Relaxed structures: R-3m RbLuS2(0001) on Cc Cu2SiSe3(010)

10 cells of RbLuS2(0001) on 3 of Cu2SiSe3(010), with [1-100] along [100]; the film is strained by −2.3% and −4.4% in the plane and +2.4% along its normal. The learned potential PET-MAD placed the film on the substrate, for up to three pairs of terminations. DFT then relaxed up to 6 Å on each side of the interface, with the rest of the substrate held and the rest of the film rigid, and the same atoms of each slab alone.

The interface (48 Cu, 30 Lu, 30 Rb, 60 S, 72 Se and 24 Si atoms), relaxed in r2SCAN+rVV10:
264
Lattice="6.6531 0 0 -0.3295 18.9499 0 0 0 60.48" pbc="T T F"
Se 4.475 5.409 6.928
Se -0.07 11.726 6.928
Se 2.038 18.042 6.928
Se 0.068 2.44 7.087
Se 2.176 8.757 7.087
Se 4.284 15.073 7.087
Si 4.844 3.396 7.783
Si 0.299 9.713 7.783
Si 2.407 16.029 7.783
Cu 0.564 0.263 7.933
Cu 2.671 6.58 7.933
Cu 4.779 12.896 7.933
Cu 5.365 6.154 9.027
Cu 0.82 12.471 9.027
Cu 2.927 18.788 9.027
Se 3.399 2.298 9.08
Se 5.507 8.614 9.08
Se 0.962 14.931 9.08
Cu 1.105 3.074 9.173
Cu 3.213 9.391 9.173
Cu 5.321 15.707 9.173
Se 1.075 5.5 9.299
Se 3.182 11.817 9.299
Se 5.29 18.133 9.299
Cu 4.363 3.161 11.088
Se 4.387 5.552 11.142
Si 2.21 6.156 11.116
Cu 6.471 9.478 11.088
Se -0.159 11.869 11.142
Si 4.318 12.473 11.116
Cu 1.926 15.794 11.088
Se 1.949 18.186 11.142
Si -0.227 18.789 11.116
Se 0.008 2.242 11.196
Se 2.116 8.559 11.196
Se 4.224 14.876 11.196
Se 1.055 5.404 13.04
Se 3.163 11.721 13.04
Se 5.271 18.038 13.04
Se 3.349 2.386 13.11
Si 1.179 3.006 13.111
Cu 5.435 6.314 13.136
Se 5.457 8.702 13.11
Si 3.287 9.323 13.111
Cu 0.89 12.631 13.136
Se 0.912 15.019 13.11
Si 5.395 15.639 13.111
Cu 2.998 18.948 13.136
Se 0.04 2.358 14.949
Se 2.147 8.675 14.949
Se 4.255 14.992 14.949
Cu 2.163 6.3 14.984
Cu 4.271 12.616 14.984
Cu -0.275 18.933 14.984
Cu 4.435 3.141 15.099
Se 4.42 5.517 15.134
Cu -0.11 9.458 15.099
Se -0.125 11.833 15.134
Cu 1.998 15.774 15.099
Se 1.983 18.15 15.134
Cu 1.054 3.156 16.948
Cu 3.162 9.473 16.948
Cu 5.27 15.789 16.948
Se 3.327 2.246 17.043
Se 1.077 5.544 16.974
Si 5.56 6.164 16.972
Se 5.435 8.563 17.043
Se 3.184 11.861 16.974
Si 1.014 12.481 16.972
Se 0.89 14.879 17.043
Se 5.292 18.177 16.974
Si 3.122 18.797 16.972
Se 4.381 5.404 18.883
Se -0.164 11.721 18.883
Se 1.944 18.038 18.883
Se 0.023 2.386 18.953
Si 4.506 3.006 18.954
Cu 2.108 6.314 18.978
Se 2.131 8.702 18.953
Si -0.04 9.323 18.954
Cu 4.216 12.631 18.978
Se 4.238 15.019 18.953
Si 2.068 15.639 18.954
Cu -0.329 18.948 18.978
Se 3.366 2.358 20.792
Cu 5.489 6.3 20.827
Se 5.474 8.675 20.792
Cu 0.944 12.616 20.827
Se 0.929 14.992 20.792
Cu 3.052 18.933 20.827
Cu 1.109 3.141 20.942
Cu 3.217 9.458 20.942
Cu 5.324 15.774 20.942
Se 1.094 5.517 20.977
Se 3.201 11.833 20.977
Se 5.309 18.15 20.977
Cu 4.381 3.156 22.79
Se 4.403 5.544 22.816
Si 2.233 6.164 22.815
Cu -0.164 9.473 22.79
Se -0.142 11.861 22.816
Si 4.341 12.481 22.815
Cu 1.944 15.789 22.79
Se 1.966 18.177 22.816
Si -0.204 18.797 22.815
Se 0.001 2.246 22.886
Se 2.109 8.563 22.886
Se 4.217 14.879 22.886
Se 3.361 2.331 24.736
Se 1.048 5.375 24.705
Se 5.394 8.665 24.725
Se 3.114 11.68 24.685
Se 5.269 18.026 24.744
Si 1.206 2.99 24.779
Si 3.235 9.297 24.799
Se 0.9 15.014 24.787
Si 5.377 15.63 24.802
Cu 2.941 18.861 24.91
Cu 5.396 6.282 24.972
Cu 0.814 12.632 25.122
Se 2.083 8.607 26.605
Se 4.179 15.036 26.613
Se 0.163 2.454 26.688
Se 4.315 5.304 26.84
Cu 2.073 6.153 26.815
Cu 3.989 12.603 26.799
Cu 6.403 0.044 26.923
Cu 4.362 2.8 26.866
Cu 6.3 9.03 26.94
Se 6.256 11.548 26.878
Cu 1.865 15.921 26.86
Se 1.866 18.279 26.961
Si 1.378 12.797 27.595
Si 5.932 6.694 27.676
Si 4.043 0.47 27.76
Cu 1.894 3.628 27.932
Cu 5.897 16.16 27.869
Cu 3.636 9.739 27.987
Se 0.931 14.715 28.723
Se 3.024 11.826 28.839
Se 0.917 5.628 28.859
Se 5.266 8.435 29.024
Se 5.191 18.134 28.995
Se 3.58 2.327 29.064
Rb 0.643 2.189 30.721
Rb 3.762 5.64 30.709
Rb 4.295 14.645 30.663
Rb 1.263 9.515 30.809
Rb 1.346 17.264 30.762
S 2.352 7.572 33.049
S 5.624 9.491 33.037
S 2.187 15.184 33.027
S 5.469 17.077 32.965
S 2.407 0.105 33.069
S 2.348 3.832 33.063
S 5.694 5.693 33.096
S 2.283 11.419 33.06
S 5.564 13.256 33.076
S 5.65 1.93 33.162
Lu 0.196 0.034 34.516
Lu 0.118 7.618 34.498
Lu 3.428 9.518 34.489
Lu 0.064 11.397 34.502
Lu 3.349 13.298 34.518
Lu -0.031 15.193 34.476
Lu 3.261 17.11 34.473
Lu 3.48 1.959 34.561
Lu 0.152 3.832 34.556
Lu 3.471 5.722 34.563
S 4.648 0.029 36.038
S 4.565 7.638 36.039
S 1.214 9.515 36.026
S 4.499 11.415 36.038
S 1.127 13.326 36.028
S 4.416 15.236 36.01
S 1.049 17.098 36.004
S 1.281 1.929 36.069
S 4.594 3.844 36.082
S 1.255 5.74 36.057
Rb 2.475 0.071 38.41
Rb 5.768 1.966 38.41
Rb 2.409 3.861 38.41
Rb 5.702 5.756 38.41
Rb 2.343 7.651 38.41
Rb 5.636 9.546 38.41
Rb 2.277 11.441 38.41
Rb 5.571 13.336 38.41
Rb 2.211 15.231 38.41
Rb 5.505 17.126 38.41
S 0.253 0.066 40.809
S 3.546 1.961 40.809
S 0.187 3.856 40.809
S 3.48 5.751 40.809
S 0.121 7.646 40.809
S 3.415 9.541 40.809
S 0.055 11.436 40.809
S 3.349 13.331 40.809
S -0.011 15.226 40.809
S 3.283 17.121 40.809
Lu 4.693 0.072 42.301
Lu 1.333 1.967 42.301
Lu 4.627 3.862 42.301
Lu 1.268 5.757 42.301
Lu 4.561 7.652 42.301
Lu 1.202 9.547 42.301
Lu 4.495 11.442 42.301
Lu 1.136 13.337 42.301
Lu 4.429 15.232 42.301
Lu 1.07 17.127 42.301
S 2.479 0.077 43.794
S 5.772 1.972 43.794
S 2.413 3.867 43.794
S 5.707 5.762 43.794
S 2.347 7.657 43.794
S 5.641 9.552 43.794
S 2.281 11.447 43.794
S 5.575 13.342 43.794
S 2.215 15.237 43.794
S 5.509 17.132 43.794
Rb 0.257 0.071 46.191
Rb 3.551 1.966 46.191
Rb 0.191 3.861 46.191
Rb 3.485 5.756 46.191
Rb 0.125 7.651 46.191
Rb 3.419 9.546 46.191
Rb 0.059 11.441 46.191
Rb 3.353 13.336 46.191
Rb -0.007 15.231 46.191
Rb 3.287 17.126 46.191
S 4.708 0.087 48.526
S 1.34 1.984 48.532
S 4.642 3.878 48.526
S 1.274 5.774 48.532
S 4.576 7.668 48.526
S 1.208 9.563 48.532
S 4.51 11.457 48.526
S 1.142 13.354 48.532
S 4.444 15.248 48.526
S 1.076 17.143 48.532
Lu 2.505 0.096 50.038
Lu 5.771 1.988 50.039
Lu 2.439 3.886 50.038
Lu 5.705 5.778 50.039
Lu 2.373 7.676 50.038
Lu 5.639 9.568 50.039
Lu 2.307 11.466 50.038
Lu 5.573 13.358 50.039
Lu 2.241 15.256 50.038
Lu 5.507 17.148 50.039
S 0.269 0.105 51.533
S 3.589 2.003 51.536
S 0.203 3.895 51.533
S 3.523 5.793 51.536
S 0.137 7.685 51.533
S 3.457 9.583 51.536
S 0.071 11.475 51.533
S 3.391 13.373 51.536
S 0.005 15.265 51.533
S 3.325 17.163 51.536
Rb 1.377 2.016 53.643
Rb 1.311 5.806 53.643
Rb 1.245 9.596 53.643
Rb 1.179 13.386 53.643
Rb 1.113 17.176 53.643

The strained slab of R-3m RbLuS2(0001) alone (30 Lu, 30 Rb and 60 S atoms), relaxed in r2SCAN+rVV10:
120
Lattice="6.6531 0 0 -0.3295 18.9499 0 0 0 35.84" pbc="T T F"
Rb 1.225 2.074 6.624
Rb 3.613 5.834 6.57
Rb 1.115 9.61 6.638
Rb 4.287 14.765 6.631
Rb 1.023 17.037 6.64
S 5.417 17.048 8.639
S 2.427 0.046 8.659
S 5.697 1.929 8.679
S 2.394 3.876 8.707
S 5.684 5.715 8.725
S 2.313 7.608 8.709
S 5.583 9.495 8.712
S 2.266 11.441 8.723
S 2.145 15.163 8.721
S 5.562 13.251 8.765
Lu 0.192 0.05 10.158
Lu 3.522 1.953 10.168
Lu 0.151 3.842 10.175
Lu 0.089 7.625 10.184
Lu 3.402 9.533 10.178
Lu 0.051 11.384 10.199
Lu 3.335 13.27 10.234
Lu -0.06 15.169 10.217
Lu 3.234 17.093 10.186
Lu 3.473 5.748 10.267
S 4.654 0.047 11.653
S 1.304 1.93 11.652
S 4.605 3.823 11.693
S 1.24 5.726 11.695
S 4.546 7.646 11.707
S 1.195 9.51 11.695
S 4.485 11.412 11.712
S 1.113 13.319 11.707
S 4.388 15.235 11.689
S 1.025 17.119 11.656
Rb 2.467 0.07 14.067
Rb 5.761 1.965 14.067
Rb 2.401 3.86 14.067
Rb 5.695 5.755 14.067
Rb 2.336 7.65 14.067
Rb 5.629 9.545 14.067
Rb 2.27 11.44 14.067
Rb 5.563 13.335 14.067
Rb 2.204 15.23 14.067
Rb 5.497 17.125 14.067
S 0.245 0.065 16.466
S 3.539 1.96 16.466
S 0.18 3.855 16.466
S 3.473 5.75 16.466
S 0.114 7.645 16.466
S 3.407 9.54 16.466
S 0.048 11.435 16.466
S 3.341 13.33 16.466
S -0.018 15.225 16.466
S 3.276 17.12 16.466
Lu 4.686 0.07 17.959
Lu 1.326 1.966 17.959
Lu 4.62 3.86 17.959
Lu 1.26 5.755 17.959
Lu 4.554 7.65 17.959
Lu 1.194 9.545 17.959
Lu 4.488 11.44 17.959
Lu 1.129 13.335 17.959
Lu 4.422 15.23 17.959
Lu 1.063 17.125 17.959
S 2.471 0.076 19.451
S 5.765 1.971 19.451
S 2.405 3.866 19.451
S 5.699 5.761 19.451
S 2.34 7.656 19.451
S 5.633 9.551 19.451
S 2.274 11.446 19.451
S 5.567 13.341 19.451
S 2.208 15.236 19.451
S 5.502 17.131 19.451
Rb 0.25 0.07 21.848
Rb 3.543 1.965 21.848
Rb 0.184 3.86 21.848
Rb 3.477 5.755 21.848
Rb 0.118 7.65 21.848
Rb 3.411 9.545 21.848
Rb 0.052 11.44 21.848
Rb 3.346 13.335 21.848
Rb -0.014 15.23 21.848
Rb 3.28 17.125 21.848
S 4.7 0.086 24.183
S 1.333 1.982 24.189
S 4.634 3.876 24.183
S 1.267 5.772 24.189
S 4.569 7.666 24.183
S 1.201 9.562 24.189
S 4.503 11.456 24.183
S 1.135 13.352 24.189
S 4.437 15.246 24.183
S 1.069 17.142 24.189
Lu 2.498 0.095 25.695
Lu 5.764 1.986 25.697
Lu 2.432 3.885 25.695
Lu 5.698 5.776 25.697
Lu 2.366 7.675 25.695
Lu 5.632 9.566 25.697
Lu 2.3 11.465 25.695
Lu 5.566 13.356 25.697
Lu 2.234 15.255 25.695
Lu 5.5 17.146 25.697
S 0.261 0.103 27.19
S 3.582 2.002 27.194
S 0.196 3.893 27.19
S 3.516 5.792 27.194
S 0.13 7.683 27.19
S 3.45 9.582 27.194
S 0.064 11.473 27.19
S 3.384 13.372 27.194
S -0.002 15.263 27.19
S 3.318 17.162 27.194
Rb 1.37 2.015 29.3
Rb 1.304 5.805 29.3
Rb 1.238 9.595 29.3
Rb 1.172 13.385 29.3
Rb 1.106 17.175 29.3
